Relaxed structures from a DFT study of interstitial F in amorphous In-Ga-Zn oxide (In:Ga:Zn = 3:1:1)

They can include metastable forms and reference structures, such as a clean host or a free molecule. Learned potentials proposed many of the starting structures, and made any amorphous part.

A periodic cell (FGa14In42O98Zn14, charge -1), relaxed in r2SCAN:
169
Lattice="12.9744 0 0 0 12.9744 0 0 0 12.9744" pbc="T T T"
Ga 11.988 4.244 0.044
Ga 10.675 7.302 0.014
O 8.986 6.53 0.082
O 3.075 7.808 0.137
O 1.67 0.69 0.296
O 10.11 4.18 0.544
In 1.243 6.802 0.522
O 8.046 1.508 0.625
In 3.444 1.826 0.601
O 5.194 3.117 0.613
O 11.974 2.433 0.73
O 4.721 0.242 0.803
In 10.547 11.712 0.773
O 0.285 5.022 1.106
O 12.38 10.601 1.077
In 9.961 2.156 1.234
In 1.015 11.987 1.24
O 5.918 7.438 1.311
Zn 5.007 5.013 1.407
O 2.46 10.583 1.388
In 6.344 9.6 1.453
O 11.505 7.311 1.649
In 6.962 2.855 1.797
Zn 8.991 5.273 1.753
O 6.941 4.962 1.859
Zn 3.953 7.529 1.865
O 6.925 11.578 2.143
O 10.337 0.274 2.219
O 3.409 5.648 2.234
O 9.642 10.428 2.18
O 1.166 7.665 2.446
O 2.772 2.246 2.497
In 12.545 9.002 2.514
Zn 12.208 5.72 2.648
O 4.41 9.257 2.679
In 5.414 12.783 2.726
O 8.875 3.087 2.817
Zn 6.926 6.833 2.977
O 8.919 6.652 3.092
O 5.861 1.774 3.17
Ga 3.031 10.422 3.188
In 8.7 12.045 3.208
O 0.463 12.778 3.157
In 2.458 4.09 3.283
O 7.132 8.922 3.277
O 3.519 12.253 3.436
In 9.208 8.859 3.641
Zn 11.627 0.468 3.689
O 1.202 10.062 3.846
O 11.113 4.752 3.941
O 0.785 5.144 3.935
In 2.118 0.873 3.982
Zn 1.578 6.86 4.16
O 11.308 8.706 4.15
Zn 5.228 8.729 4.401
O 8.682 0.563 4.687
Ga 5.16 2.404 4.711
O 4.156 3.965 4.666
O 5.959 6.846 4.711
In 9.27 2.576 4.806
O 8.941 10.671 4.83
O 11.35 1.966 4.929
O 1.431 2.704 4.856
In 9.717 5.973 4.919
O 3.258 7.415 4.94
Ga 0.308 11.364 4.9
O 11.56 11.969 4.978
In 12.572 3.782 5.115
O 3.727 10.182 5.121
O 6.13 12.356 5.103
O 3.844 1.276 5.358
Zn 4.227 12.159 5.47
O 8.926 7.825 5.568
Zn 7.199 10.794 5.578
O 1.616 12.442 5.648
In 4.358 5.802 5.665
O 6.626 2.541 5.806
O 8.652 4.382 5.781
In 2.074 9.041 5.801
O 0.719 7.381 6.013
In 11.765 8.276 6.114
O 6.201 9.302 6.128
In 7.417 0.618 6.436
O 0.241 10.073 6.359
In 10.151 11.336 6.412
In 2.783 2.789 6.516
O 11.09 6.326 6.511
In 7.123 7.398 6.495
Ga 7.126 4.04 6.778
O 2.608 4.955 6.83
O 5.991 5.491 7.034
In 11.441 1.39 7.092
O 9.301 1.82 7.068
O 12.41 3.266 7.125
O 8.21 11.716 7.245
Ga 2.121 12.567 7.415
Zn 1.117 6.167 7.496
O 10.791 9.594 7.501
In 4.766 9.843 7.488
O 3.909 11.945 7.468
O 1.805 1.365 7.68
O 2.865 9.227 7.698
O 4.372 3.331 7.871
O 11.393 12.393 7.86
F 5.471 7.815 8.107
O 8.121 6.671 8.216
O 6.402 0.725 8.339
In 10.159 6.202 8.337
In 12.663 10.477 8.369
O 7.232 3.513 8.545
Ga 3.329 4.795 8.636
O 12.723 5.725 8.822
O 1.384 11.624 8.835
O 2.578 6.585 8.905
Ga 5.593 2.395 9.018
In 9.162 2.543 9.094
O 5.815 10.628 9.143
In 12.367 3.706 9.197
Ga 2.308 8.394 9.197
O 11.354 1.819 9.268
In 6.517 5.862 9.319
Zn 10.018 9.282 9.32
In 7.707 11.845 9.282
O 1.846 3.796 9.424
O 10.247 4.422 9.406
O 0.505 8.718 9.375
In 4.789 12.535 9.36
Zn 2.286 1.874 9.501
O 4.089 1.412 9.717
O 10.688 7.581 9.772
O 8.961 0.409 9.879
O 4.596 5.039 9.998
O 8.382 9.979 10.104
O 11.43 10.725 10.109
In 10.969 12.838 10.129
In 12.63 7.001 10.444
O 1.013 0.81 10.514
O 3.417 8.8 10.603
Ga 1.794 12.138 10.608
O 5.863 7.452 10.781
O 6.118 2.637 10.859
In 6.021 9.47 10.887
O 3.564 11.799 10.958
O 6.456 12.548 10.978
O 7.543 5.374 11.059
O 9.126 2.701 11.2
Ga 1.748 4.167 11.253
In 3.818 6.771 11.266
O 12.959 3.516 11.427
In 9.434 4.772 11.498
In 7.651 1.24 11.586
O 1.78 5.947 11.56
Ga 4.995 3.792 11.746
O 11.393 5.815 11.909
Ga 8.876 9.963 11.948
In 12.345 9.965 11.87
O 1.204 10.934 11.88
O 3.127 3.211 11.97
O 11.704 12.762 12.14
In 0.035 1.435 12.234
O 0.039 8.04 12.237
O 10.451 9.058 12.342
O 9.109 11.71 12.308
Zn 5.077 12.156 12.313
O 5.02 5.511 12.494
In 2.993 9.838 12.452
In 6.936 6.753 12.557
O 7.42 9.05 12.563
O 5.08 10.211 12.672

A periodic cell (FGa14In42O98Zn14, charge -1), relaxed in HSE06:
169
Lattice="12.9744 0 0 0 12.9744 0 0 0 12.9744" pbc="T T T"
Ga 11.965 4.248 0.018
Ga 10.648 7.305 0.006
O 8.964 6.545 0.088
O 3.052 7.806 0.163
O 1.632 0.704 0.334
O 10.09 4.185 0.525
In 1.201 6.823 0.487
O 8.049 1.551 0.602
In 3.414 1.837 0.605
O 5.187 3.107 0.627
O 11.941 2.437 0.687
O 4.682 0.251 0.765
In 10.55 11.72 0.802
O 0.251 5.047 1.067
O 12.381 10.609 1.079
In 9.956 2.165 1.244
O 5.932 7.435 1.302
In 1.019 11.989 1.265
Zn 5.032 5.009 1.407
O 2.461 10.594 1.386
In 6.334 9.596 1.463
O 11.496 7.334 1.621
Zn 8.976 5.291 1.737
In 6.964 2.848 1.81
O 6.951 4.937 1.889
Zn 3.96 7.509 1.865
O 10.328 0.28 2.225
O 9.65 10.444 2.217
O 6.903 11.577 2.174
O 3.46 5.63 2.286
O 1.1 7.623 2.439
O 2.781 2.235 2.51
In 12.522 9.001 2.521
Zn 12.237 5.737 2.641
O 4.409 9.25 2.669
In 5.382 12.793 2.66
O 8.88 3.053 2.83
Zn 6.94 6.842 2.983
O 8.931 6.65 3.101
O 5.877 1.745 3.171
Ga 3.028 10.414 3.188
In 8.682 12.032 3.234
O 0.478 12.782 3.168
In 2.5 4.071 3.303
O 7.139 8.923 3.267
O 3.536 12.247 3.432
Zn 11.625 0.451 3.701
In 9.2 8.86 3.663
O 1.191 10.054 3.829
O 0.824 5.101 3.926
In 2.131 0.863 3.996
O 11.157 4.788 3.964
Zn 1.568 6.843 4.155
O 11.298 8.694 4.157
Zn 5.211 8.738 4.407
O 8.696 0.545 4.708
Ga 5.18 2.373 4.715
O 4.182 3.939 4.675
O 5.935 6.858 4.7
In 9.264 2.557 4.812
O 11.344 1.966 4.933
O 1.45 2.681 4.874
In 9.724 5.966 4.919
O 8.938 10.665 4.856
Ga 0.327 11.352 4.901
O 3.242 7.394 4.951
O 11.579 11.948 4.981
In 12.592 3.754 5.098
O 3.703 10.167 5.093
O 6.155 12.341 5.178
O 3.855 1.264 5.36
Zn 4.25 12.136 5.465
In 4.356 5.785 5.643
O 8.889 7.799 5.554
O 1.632 12.43 5.648
Zn 7.216 10.782 5.652
O 6.643 2.525 5.806
O 8.659 4.369 5.769
In 2.087 9.021 5.815
O 0.713 7.378 6.003
In 11.778 8.282 6.114
O 6.176 9.294 6.157
O 0.268 10.064 6.358
In 10.165 11.351 6.41
In 7.426 0.608 6.452
In 2.807 2.779 6.522
O 11.053 6.369 6.53
In 7.097 7.382 6.471
Ga 7.129 4.034 6.771
O 2.624 4.934 6.82
O 5.985 5.478 6.997
In 11.429 1.409 7.099
O 9.306 1.82 7.077
O 12.411 3.265 7.115
O 8.243 11.722 7.28
Ga 2.138 12.559 7.41
Zn 1.121 6.156 7.488
O 10.811 9.616 7.482
In 4.776 9.829 7.542
O 3.92 11.917 7.474
O 1.854 1.354 7.683
O 2.885 9.206 7.704
O 4.375 3.329 7.885
O 11.398 12.415 7.851
F 5.474 7.795 8.135
O 8.077 6.662 8.192
In 10.096 6.205 8.322
O 6.418 0.72 8.35
In 12.673 10.481 8.356
O 7.237 3.496 8.528
Ga 3.329 4.798 8.635
O 12.74 5.715 8.839
O 1.377 11.632 8.824
O 2.563 6.576 8.874
Ga 5.604 2.403 9.02
In 9.161 2.552 9.084
In 12.35 3.719 9.184
Ga 2.291 8.37 9.194
O 5.826 10.629 9.172
O 11.356 1.831 9.268
In 6.487 5.904 9.322
O 0.488 8.701 9.313
Zn 10.029 9.317 9.307
In 7.719 11.869 9.304
In 4.803 12.542 9.343
O 1.863 3.792 9.429
O 10.238 4.433 9.38
Zn 2.309 1.873 9.506
O 4.117 1.408 9.719
O 10.649 7.589 9.725
O 8.978 0.416 9.898
O 4.597 5.08 9.987
O 8.398 10.012 10.119
O 11.454 10.736 10.1
In 10.978 12.845 10.117
In 12.565 7.032 10.399
O 1.05 0.807 10.538
O 3.359 8.767 10.624
Ga 1.799 12.123 10.597
O 5.841 7.49 10.809
O 6.117 2.668 10.859
In 6.041 9.495 10.916
O 3.572 11.793 10.917
O 7.568 5.45 11.024
O 6.469 12.573 10.983
O 9.093 2.733 11.165
Ga 1.744 4.168 11.247
In 3.817 6.77 11.296
O 12.958 3.519 11.416
In 9.418 4.78 11.482
In 7.641 1.276 11.577
O 1.827 5.932 11.587
Ga 4.983 3.783 11.768
O 11.356 5.831 11.885
In 12.344 9.985 11.878
O 1.216 10.919 11.868
O 3.123 3.208 11.976
Ga 8.887 9.976 11.958
O 11.704 12.762 12.12
In 0.028 1.428 12.226
O 0.048 8.051 12.17
O 10.458 9.056 12.319
Zn 5.051 12.161 12.277
O 9.123 11.704 12.353
O 5.042 5.505 12.489
In 6.934 6.778 12.543
In 2.984 9.82 12.462
O 7.42 9.081 12.572
O 5.065 10.216 12.672
